Relaxed structures: P63/mmc Hf2S(10-12) on P2/c MgWO4(11-1)

2 cells of Hf2S(10-12) on 2 of MgWO4(11-1), with [1-210] along [101]; the film is strained by +1.8% and −0.9% in the plane and −0.2% along its normal. The learned potential PET-MAD placed the film on the substrate, for up to three pairs of terminations. DFT then relaxed up to 6 Å on each side of the interface, with the rest of the substrate held and the rest of the film rigid, and the same atoms of each slab alone.

The strained slab of P63/mmc Hf2S(10-12) alone (40 Hf and 20 S atoms), relaxed in r2SCAN+rVV10:
60
Lattice="6.7404 0 0 -0.3543 13.1814 0 0 0 25.6" pbc="T T F"
Hf 2.957 5.618 6.795
Hf 6.322 5.618 6.795
Hf 3.077 2.742 7.496
Hf 6.436 2.742 7.497
S 3.167 0.2 8.09
S 6.538 0.2 8.09
Hf 2.928 8.737 8.226
Hf 6.298 8.737 8.226
S 1.263 6.755 8.344
S 4.633 6.757 8.347
Hf 1.191 11.325 8.453
Hf 4.561 11.325 8.453
Hf 1.332 4.367 9.347
Hf 4.702 4.37 9.35
Hf 1.443 1.3 9.852
Hf 4.813 1.301 9.851
Hf 1.27 7.494 10.81
Hf 4.641 7.494 10.811
S 1.167 12.08 10.893
S 4.537 12.08 10.893
S 2.993 5.489 10.958
S 6.365 5.489 10.958
Hf 2.894 10.073 10.997
Hf 6.264 10.073 10.997
Hf 3.066 3.003 11.832
Hf 6.436 3.003 11.832
Hf 3.173 0.043 12.555
Hf 6.543 0.043 12.555
Hf 3.001 6.196 13.422
Hf 6.371 6.196 13.422
S 1.365 4.174 13.51
S 4.735 4.174 13.51
S 2.887 10.768 13.51
S 6.257 10.768 13.51
Hf 1.249 8.75 13.593
Hf 4.619 8.75 13.593
Hf 1.422 1.714 14.476
Hf 4.792 1.714 14.476
Hf 1.17 11.926 15.229
Hf 4.54 11.926 15.229
Hf 1.362 4.901 16.005
Hf 4.732 4.901 16.005
S 3.08 2.869 16.093
S 6.45 2.869 16.093
S 1.296 9.443 16.085
S 4.666 9.443 16.085
Hf 2.999 7.474 16.208
Hf 6.369 7.474 16.208
Hf 3.109 0.449 17.184
Hf 6.479 0.449 17.184
Hf 2.991 10.515 17.671
Hf 6.361 10.515 17.671
Hf 3.058 3.646 18.539
Hf 6.429 3.646 18.539
Hf 1.339 6.21 18.686
Hf 4.709 6.21 18.686
S 1.397 1.655 18.752
S 4.767 1.655 18.752
S 3.01 8.137 18.792
S 6.38 8.137 18.792

The interface (40 Hf, 28 Mg, 112 O, 20 S and 28 W atoms), relaxed in r2SCAN+rVV10:
228
Lattice="6.7404 0 0 -0.3543 13.1814 0 0 0 46.08" pbc="T T F"
O 6.048 5.071 6.72
O 3.494 5.182 6.738
O 2.5 11.661 6.72
O -0.053 11.772 6.738
O 5.245 0.615 6.967
O 1.698 7.206 6.967
Mg 3.321 0.493 7.5
O 1.34 1.026 7.526
O 3.658 2.734 7.495
Mg 6.514 7.084 7.5
O 4.533 7.616 7.526
O 0.111 9.324 7.495
W 5.015 4.012 7.725
W 1.467 10.602 7.725
W 3.065 6.537 7.82
W 6.258 13.128 7.82
Mg 1.688 3.04 8.077
Mg 4.881 9.631 8.077
O 6.362 3.006 8.406
O 2.814 9.597 8.406
O 1.801 4.996 8.692
O 4.994 11.587 8.692
O 4.561 5.107 9.063
O 1.014 11.698 9.063
O 3.582 0.327 9.533
O 0.035 6.917 9.533
O 6.269 0.431 9.676
O 2.722 7.022 9.676
O 1.852 2.356 9.986
O 5.045 8.946 9.986
Mg 6.566 2.302 10.418
Mg 3.018 8.893 10.418
W 1.45 5.566 10.464
W 4.643 12.157 10.464
O 4.554 2.744 10.605
O 1.007 9.335 10.605
O 0.089 4.425 10.741
O 3.282 11.015 10.741
W 3.21 1.598 10.888
W 6.403 8.189 10.888
Mg 4.818 4.832 11.012
Mg 1.271 11.423 11.012
O 2.783 4.796 11.373
O 5.976 11.387 11.373
O 1.838 0.156 11.648
O 5.031 6.747 11.648
O 4.546 0.265 11.803
O 0.999 6.855 11.803
O 0.066 2.059 12.469
O 3.259 8.65 12.469
O 2.771 2.172 12.658
O 5.963 8.763 12.658
O 5.022 4.12 12.918
O 1.475 10.711 12.918
W 1.418 0.711 13.407
Mg 3.015 4.068 13.37
W 4.611 7.302 13.407
Mg 6.208 10.659 13.37
O 1.007 4.491 13.536
O 4.2 11.082 13.536
O 3.249 6.165 13.668
O -0.299 12.756 13.668
W 6.385 3.355 13.798
Mg 1.241 6.589 13.835
W 2.838 9.945 13.798
Mg 4.434 13.179 13.835
O 5.974 6.536 14.286
O 2.427 13.127 14.286
O 5.033 1.894 14.547
O 1.485 8.484 14.547
O 0.997 2.007 14.735
O 4.19 8.597 14.735
O 3.259 3.804 15.377
O 6.452 10.395 15.377
O 5.963 3.918 15.566
O 2.416 10.508 15.566
O 1.475 5.865 15.826
O 4.668 12.456 15.826
W 4.611 2.456 16.314
Mg 6.208 5.813 16.278
W 1.064 9.047 16.314
Mg 2.66 12.404 16.278
O 4.2 6.236 16.444
O 0.653 12.827 16.444
O 3.249 1.32 16.576
O 6.442 7.91 16.576
Mg 1.241 1.743 16.743
W 2.838 5.1 16.706
Mg 4.434 8.334 16.743
W 6.031 11.691 16.706
O 5.974 1.691 17.194
O 2.427 8.281 17.194
O 1.485 3.639 17.454
O 4.679 10.229 17.454
O 4.19 3.752 17.643
O 0.642 10.342 17.643
O 6.452 5.55 18.285
O 2.905 12.14 18.285
O 2.416 5.663 18.474
O 5.609 12.253 18.474
O 1.475 1.02 18.734
O 4.668 7.611 18.734
Mg 6.208 0.968 19.186
W 1.064 4.202 19.222
Mg 2.66 7.558 19.186
W 4.257 10.792 19.222
O 4.2 1.391 19.352
O 0.653 7.981 19.352
O 6.442 3.065 19.484
O 2.894 9.656 19.484
W 2.838 0.254 19.614
W 6.031 6.845 19.614
Mg 4.434 3.488 19.651
Mg 0.887 10.079 19.651
O 2.427 3.436 20.102
O 5.62 10.027 20.102
O 4.678 5.384 20.363
O 1.131 11.975 20.363
O 0.642 5.497 20.551
O 3.836 12.088 20.551
O 6.475 0.715 21.166
O 2.897 7.303 21.235
O 2.412 0.81 21.382
O 5.62 7.414 21.392
O 4.682 2.792 21.615
O 1.096 9.329 21.695
Mg 2.67 2.73 22.037
W 4.236 5.978 22.114
W 0.68 12.52 22.101
Mg 5.849 9.294 22.18
O 0.673 3.186 22.254
O 3.852 9.726 22.29
O 2.897 4.819 22.44
O 6.078 11.376 22.424
W 6.064 2.04 22.474
Mg 0.875 5.239 22.576
W 2.478 8.611 22.595
Mg 4.046 11.754 22.555
O 4.613 0.52 23.102
O 5.602 5.255 23.065
O 2.004 11.783 23.072
O 0.571 0.637 23.424
O 1.13 7.074 23.376
O 3.836 7.277 23.486
O 2.829 2.431 24.056
O 5.583 2.562 24.213
O 2.069 9.238 24.341
O 6.074 9.016 24.422
O 4.303 11.215 24.593
W 4.157 1.031 24.799
O 1.029 4.562 24.762
Mg 5.809 4.607 24.994
W 0.631 7.784 25.02
Mg 2.316 11.091 25.109
Mg 0.708 0.102 25.308
W 2.551 3.794 25.32
O 2.402 13.18 25.297
O 3.894 4.997 25.451
Mg 4.052 7.049 25.462
O 6.038 6.639 25.637
O 5.473 0.28 25.779
W 5.349 10.399 25.82
O 0.356 11.355 25.928
O 2.151 7.279 26.02
O 4.087 2.421 26.239
O 0.786 1.754 26.283
O 4.364 8.825 26.803
O 0.447 8.918 26.947
Hf 5.845 1.859 27.392
Hf 2.32 2.065 27.526
Hf 2.29 8.081 27.989
Hf 0.568 10.799 28.09
Hf 5.739 8.007 28.19
S 4.007 6.179 28.304
Hf 4.01 10.676 28.255
S 2.257 12.763 28.31
S 0.675 6.153 28.384
S 5.609 12.789 28.473
Hf 0.68 3.739 29.328
Hf 4.113 3.737 29.322
Hf 4.221 0.725 30.013
Hf 0.861 0.733 30.054
Hf 0.68 6.906 30.808
Hf 4.03 6.92 30.776
S 0.596 11.414 30.834
S 2.4 4.877 30.932
Hf 2.295 9.43 30.89
Hf 5.696 9.443 30.92
S 3.953 11.428 30.891
S 5.747 4.887 30.952
Hf 2.488 2.423 31.882
Hf 5.844 2.413 31.898
Hf 2.235 12.595 32.564
Hf 5.602 12.593 32.565
Hf 2.411 5.583 33.422
Hf 5.781 5.583 33.422
S 0.775 3.561 33.511
S 4.145 3.561 33.511
S 2.297 10.155 33.51
S 5.667 10.155 33.51
Hf 0.659 8.137 33.593
Hf 4.029 8.137 33.593
Hf 0.843 1.109 34.463
Hf 4.213 1.109 34.463
Hf 0.594 11.303 35.214
Hf 3.964 11.303 35.214
Hf 0.775 4.28 35.997
Hf 4.145 4.28 35.997
S 2.497 2.277 36.092
S 5.867 2.277 36.092
S 0.665 8.825 36.096
S 4.036 8.825 36.096
Hf 2.396 6.828 36.21
Hf 5.766 6.828 36.21
Hf 2.231 13.046 37.099
Hf 5.601 13.046 37.099
Hf 2.326 9.926 37.779
Hf 5.696 9.926 37.779
Hf 2.476 3.07 38.526
Hf 5.846 3.07 38.526
Hf 0.741 5.602 38.688
Hf 4.111 5.602 38.688
S 0.85 1.032 38.835
S 4.22 1.032 38.835
S 2.41 7.492 38.785
S 5.78 7.492 38.785
Hf 0.61 11.735 39.385
Hf 3.98 11.735 39.385

The strained slab of P63/mmc Hf2S(10-12) alone (40 Hf and 20 S atoms), relaxed in r2SCAN+rVV10:
60
Lattice="6.7404 0 0 -0.3543 13.1814 0 0 0 25.6" pbc="T T F"
Hf 2.472 2.024 6.859
Hf 5.842 2.024 6.859
S 2.223 12.719 7.427
S 5.593 12.719 7.427
S 0.654 6.232 7.513
S 4.025 6.232 7.513
Hf 2.324 8.148 7.592
Hf 5.694 8.148 7.592
Hf 0.597 10.687 7.78
Hf 3.967 10.687 7.78
Hf 0.747 3.762 8.508
Hf 4.117 3.762 8.508
Hf 0.844 0.665 9.192
Hf 4.214 0.665 9.192
Hf 0.673 6.902 10.08
Hf 4.043 6.902 10.08
S 2.402 4.886 10.204
S 5.773 4.886 10.204
S 0.578 11.44 10.217
S 3.948 11.44 10.217
Hf 2.304 9.434 10.328
Hf 5.675 9.434 10.328
Hf 2.474 2.408 11.09
Hf 5.845 2.408 11.09
Hf 2.23 12.621 11.852
Hf 5.601 12.621 11.852
Hf 2.406 5.589 12.713
Hf 5.777 5.589 12.713
S 0.771 3.567 12.802
S 4.141 3.567 12.802
S 2.292 10.161 12.801
S 5.663 10.161 12.801
Hf 0.655 8.143 12.884
Hf 4.025 8.143 12.884
Hf 0.839 1.115 13.755
Hf 4.209 1.115 13.755
Hf 0.59 11.309 14.505
Hf 3.96 11.309 14.505
Hf 0.771 4.287 15.288
Hf 4.141 4.287 15.288
S 2.493 2.283 15.384
S 5.863 2.283 15.384
S 0.661 8.832 15.387
S 4.031 8.832 15.387
Hf 2.391 6.834 15.501
Hf 5.761 6.834 15.501
Hf 2.227 13.052 16.39
Hf 5.597 13.052 16.39
Hf 2.322 9.932 17.07
Hf 5.692 9.932 17.07
Hf 2.471 3.076 17.818
Hf 5.841 3.076 17.818
Hf 0.737 5.608 17.979
Hf 4.107 5.608 17.979
S 0.845 1.038 18.126
S 4.215 1.038 18.126
S 2.405 7.498 18.077
S 5.775 7.498 18.077
Hf 0.605 11.741 18.676
Hf 3.975 11.741 18.676

The interface (40 Hf, 28 Mg, 112 O, 20 S and 28 W atoms), relaxed in r2SCAN+rVV10:
228
Lattice="6.7404 0 0 -0.3543 13.1814 0 0 0 46.08" pbc="T T F"
O 6.048 5.071 6.546
O 2.5 11.661 6.546
O 3.494 5.182 6.565
O -0.053 11.772 6.565
O 5.245 0.615 6.794
O 1.698 7.206 6.794
Mg 3.321 0.493 7.326
O 3.658 2.734 7.321
Mg 6.514 7.084 7.326
O 0.111 9.324 7.321
O 1.34 1.026 7.353
O 4.533 7.616 7.353
W 5.015 4.012 7.552
W 3.065 6.537 7.647
W 1.467 10.602 7.552
W 6.258 13.128 7.647
Mg 1.688 3.04 7.904
Mg 4.881 9.631 7.904
O 6.362 3.006 8.233
O 2.814 9.597 8.233
O 1.801 4.996 8.519
O 4.994 11.587 8.519
O 4.561 5.107 8.89
O 1.014 11.698 8.89
O 3.582 0.327 9.36
O 0.035 6.917 9.36
O 6.269 0.431 9.503
O 2.722 7.022 9.503
O 1.852 2.356 9.813
O 5.045 8.946 9.813
Mg 6.566 2.302 10.245
Mg 3.018 8.893 10.245
W 1.45 5.566 10.291
W 4.643 12.157 10.291
O 4.554 2.744 10.432
O 1.007 9.335 10.432
O 0.089 4.425 10.568
O 3.282 11.015 10.568
W 3.21 1.598 10.715
W 6.403 8.189 10.715
Mg 4.818 4.832 10.839
Mg 1.271 11.423 10.839
O 2.783 4.796 11.2
O 5.976 11.387 11.2
O 1.838 0.156 11.475
O 5.031 6.747 11.475
O 4.546 0.265 11.63
O 0.999 6.855 11.63
O 0.066 2.059 12.296
O 3.259 8.65 12.296
O 2.771 2.172 12.485
O 5.963 8.763 12.485
O 5.022 4.12 12.745
O 1.475 10.711 12.745
W 1.418 0.711 13.233
Mg 3.015 4.068 13.197
W 4.611 7.302 13.233
Mg 6.208 10.659 13.197
O 1.007 4.491 13.363
O 4.2 11.082 13.363
O 3.249 6.165 13.495
O -0.299 12.756 13.495
W 6.385 3.355 13.625
W 2.838 9.945 13.625
Mg 1.241 6.589 13.662
Mg 4.434 13.179 13.662
O 5.974 6.536 14.113
O 2.427 13.127 14.113
O 5.033 1.894 14.373
O 1.485 8.484 14.373
O 0.997 2.007 14.562
O 4.19 8.597 14.562
O 3.259 3.804 15.204
O 6.452 10.395 15.204
O 5.963 3.918 15.393
O 2.416 10.508 15.393
O 1.475 5.865 15.653
O 4.668 12.456 15.653
W 4.611 2.456 16.141
Mg 6.208 5.813 16.105
W 1.064 9.047 16.141
Mg 2.66 12.404 16.105
O 4.2 6.236 16.271
O 0.653 12.827 16.271
O 3.249 1.32 16.403
O 6.442 7.91 16.403
W 2.838 5.1 16.533
W 6.031 11.691 16.533
Mg 1.241 1.743 16.569
Mg 4.434 8.334 16.569
O 5.974 1.691 17.021
O 2.427 8.281 17.021
O 1.485 3.639 17.281
O 4.679 10.229 17.281
O 4.19 3.752 17.47
O 0.642 10.342 17.47
O 6.452 5.55 18.112
O 2.905 12.14 18.112
O 2.416 5.663 18.3
O 5.609 12.253 18.3
O 1.475 1.02 18.561
O 4.668 7.611 18.561
Mg 6.208 0.968 19.012
W 1.064 4.202 19.049
Mg 2.66 7.558 19.012
W 4.257 10.792 19.049
O 4.2 1.391 19.179
O 0.653 7.981 19.179
O 6.442 3.065 19.311
O 2.894 9.656 19.311
W 2.838 0.254 19.441
W 6.031 6.845 19.441
Mg 4.434 3.488 19.477
Mg 0.887 10.079 19.477
O 2.427 3.436 19.929
O 5.62 10.027 19.929
O 4.678 5.384 20.189
O 1.131 11.975 20.189
O 0.642 5.497 20.378
O 3.836 12.088 20.378
O 6.432 0.697 21.036
O 2.94 7.307 21
O 2.411 0.818 21.209
O 5.627 7.407 21.203
O 4.659 2.797 21.47
O 1.103 9.359 21.48
W 4.241 5.941 21.925
Mg 2.649 2.695 21.983
Mg 5.852 9.295 21.964
W 0.7 12.547 21.954
O 0.633 3.11 22.143
O 3.861 9.751 22.091
O 2.901 4.798 22.252
W 2.494 8.615 22.329
O 6.108 11.386 22.282
W 5.974 1.982 22.365
Mg 0.883 5.148 22.389
Mg 4.094 11.863 22.419
O 5.61 5.237 22.872
O 2.053 11.79 22.861
O 1.177 7.031 22.997
O 4.644 0.601 23.089
O 3.861 7.274 23.222
O 0.651 0.65 23.294
O 2.87 2.446 24.052
O 5.596 2.606 24.139
O 6.074 8.848 24.131
O 2.099 9.147 24.108
O 4.264 11.213 24.445
O 1.091 4.504 24.587
W 0.741 7.635 24.705
Mg 5.852 4.498 24.79
Mg 2.266 11.154 24.787
W 4.245 1.158 24.929
O 3.873 4.768 25.126
Mg 4.138 6.848 25.084
O 2.822 0.048 25.175
Mg 0.892 0.748 25.283
O 6.074 6.5 25.407
W 5.427 10.225 25.411
O 5.705 0.361 25.512
W 2.454 3.677 25.452
O 2.244 6.928 25.554
O 0.439 10.986 25.631
O 1.167 2.401 26.405
O 4.41 8.505 26.383
O 4.089 2.337 26.454
O 0.725 8.525 26.602
Hf 2.44 7.548 27.581
Hf 5.904 7.461 27.581
S 0.854 5.561 27.738
S 4.171 5.668 27.746
Hf 0.627 10.305 27.699
S 2.428 12.127 27.771
S 5.705 12.226 27.84
Hf 4.219 10.131 27.853
Hf 1.006 3.088 28.316
Hf 4.142 3.152 28.344
Hf 1.043 0.069 29.372
Hf 4.375 0.062 29.389
S 2.565 4.219 30.213
S 5.92 4.194 30.159
Hf 0.834 6.24 30.181
Hf 4.226 6.27 30.184
Hf 5.863 8.809 30.342
S 0.745 10.813 30.297
Hf 2.461 8.801 30.353
S 4.126 10.826 30.367
Hf 6.024 1.816 31.147
Hf 2.652 1.801 31.175
Hf 2.396 11.97 31.956
Hf 5.782 11.978 31.958
Hf 2.583 4.939 32.78
Hf 5.953 4.939 32.78
S 0.947 2.917 32.868
S 4.317 2.917 32.868
S 2.469 9.511 32.867
S 5.839 9.511 32.867
Hf 0.831 7.492 32.95
Hf 4.201 7.492 32.95
Hf 1.015 0.464 33.821
Hf 4.385 0.464 33.821
Hf 0.765 10.672 34.561
Hf 4.135 10.672 34.561
Hf 0.949 3.626 35.37
Hf 4.319 3.626 35.37
S 0.844 8.178 35.434
S 4.214 8.178 35.434
S 2.67 1.619 35.461
S 6.04 1.619 35.461
Hf 2.568 6.181 35.57
Hf 5.939 6.181 35.57
Hf 2.399 12.401 36.474
Hf 5.769 12.401 36.474
Hf 2.507 9.307 37.08
Hf 5.877 9.307 37.08
Hf 2.649 2.39 37.908
Hf 6.019 2.39 37.908
Hf 0.918 4.907 38.05
Hf 4.288 4.907 38.05
S 2.578 6.901 38.133
S 5.948 6.901 38.133
S 1.018 0.365 38.224
S 4.388 0.365 38.224
Hf 0.777 11.028 38.792
Hf 4.147 11.028 38.792
Hf 0.881 8.239 39.568
Hf 4.251 8.239 39.568

The strained slab of P63/mmc Hf2S(10-12) alone (40 Hf and 20 S atoms), relaxed in r2SCAN+rVV10:
60
Lattice="6.7404 0 0 -0.3543 13.1814 0 0 0 25.6" pbc="T T F"
S 0.839 5.468 6.765
S 4.21 5.468 6.766
S 2.46 11.959 6.762
S 5.83 11.96 6.763
Hf 2.514 7.404 6.914
Hf 5.884 7.404 6.914
Hf 0.801 9.983 7.056
Hf 4.171 9.983 7.056
Hf 0.88 3.129 7.91
Hf 4.238 3.128 7.91
Hf 0.732 13.173 8.401
Hf 4.1 13.172 8.402
Hf 0.855 6.138 9.361
Hf 4.226 6.139 9.361
S 2.565 4.138 9.514
S 5.934 4.137 9.51
S 0.784 10.754 9.499
S 4.154 10.754 9.499
Hf 2.504 8.717 9.616
Hf 5.875 8.717 9.616
Hf 2.68 1.683 10.397
Hf 6.051 1.683 10.394
Hf 2.44 11.895 11.131
Hf 5.811 11.896 11.131
Hf 2.607 4.87 12.004
Hf 5.977 4.87 12.004
S 0.971 2.848 12.092
S 4.341 2.848 12.092
S 2.493 9.443 12.091
S 5.863 9.443 12.091
Hf 0.855 7.424 12.174
Hf 4.225 7.424 12.174
Hf 1.039 0.396 13.045
Hf 4.409 0.396 13.045
Hf 0.789 10.603 13.785
Hf 4.159 10.603 13.785
Hf 0.973 3.558 14.594
Hf 4.344 3.558 14.594
S 2.694 1.551 14.685
S 6.064 1.551 14.685
S 0.868 8.109 14.658
S 4.238 8.109 14.658
Hf 2.593 6.112 14.794
Hf 5.963 6.112 14.794
Hf 2.423 12.333 15.698
Hf 5.793 12.333 15.698
Hf 2.531 9.239 16.304
Hf 5.902 9.239 16.304
Hf 2.673 2.322 17.132
Hf 6.044 2.322 17.132
Hf 0.942 4.838 17.274
Hf 4.312 4.838 17.274
S 1.042 0.297 17.448
S 4.413 0.297 17.448
S 2.602 6.832 17.357
S 5.973 6.832 17.357
Hf 0.802 10.96 18.016
Hf 4.172 10.96 18.016
Hf 0.905 8.171 18.792
Hf 4.276 8.171 18.792
